Relaxed crystal structures

K2NaTiF6 (Fm-3m), relaxed in PBE:
{"group": "Fm-3m", "cell": {"a": 8.527}, "sites": [["Ti", "4a", 0, 0, 0], ["Na", "4b", 0.5, 0.5, 0.5], ["K", "8c", 0.25, 0.25, 0.25], ["F", "24e", 0.2332, 0, 0]]}

TiF2 (Fm-3m), relaxed in PBE:
{"group": "Fm-3m", "cell": {"a": 5.189}, "sites": [["Ti", "4a", 0, 0, 0], ["F", "8c", 0.25, 0.25, 0.25]]}

MgTiF6 (Fm-3m), relaxed in PBE:
{"group": "Fm-3m", "cell": {"a": 7.786}, "sites": [["Ti", "4a", 0, 0, 0], ["Mg", "4b", 0.5, 0.5, 0.5], ["F", "24e", 0.2419, 0, 0]]}

AlF3 (Pm-3m), no spin, relaxed in PBE:
{"group": "Pm-3m", "cell": {"a": 3.642}, "sites": [["Al", "1a", 0, 0, 0], ["F", "3d", 0.5, 0, 0]]}

TiB4F3 (P4/mmm), relaxed in PBE:
{"group": "P4/mmm", "cell": {"a": 4.184, "c": 5.264}, "sites": [["Ti", "1a", 0, 0, 0], ["F", "2f", 0, 0.5, 0], ["F", "1b", 0, 0, 0.5], ["B", "4o", 0.2044, 0.5, 0.5]]}

TiBF (Cmcm), relaxed in PBE:
{"group": "Cmcm", "cell": {"a": 3.276, "b": 11.436, "c": 3.068}, "sites": [["Ti", "4c", 0, 0.1171, 0.25], ["B", "4c", 0, 0.4697, 0.25], ["F", "4c", 0, 0.75, 0.25]]}
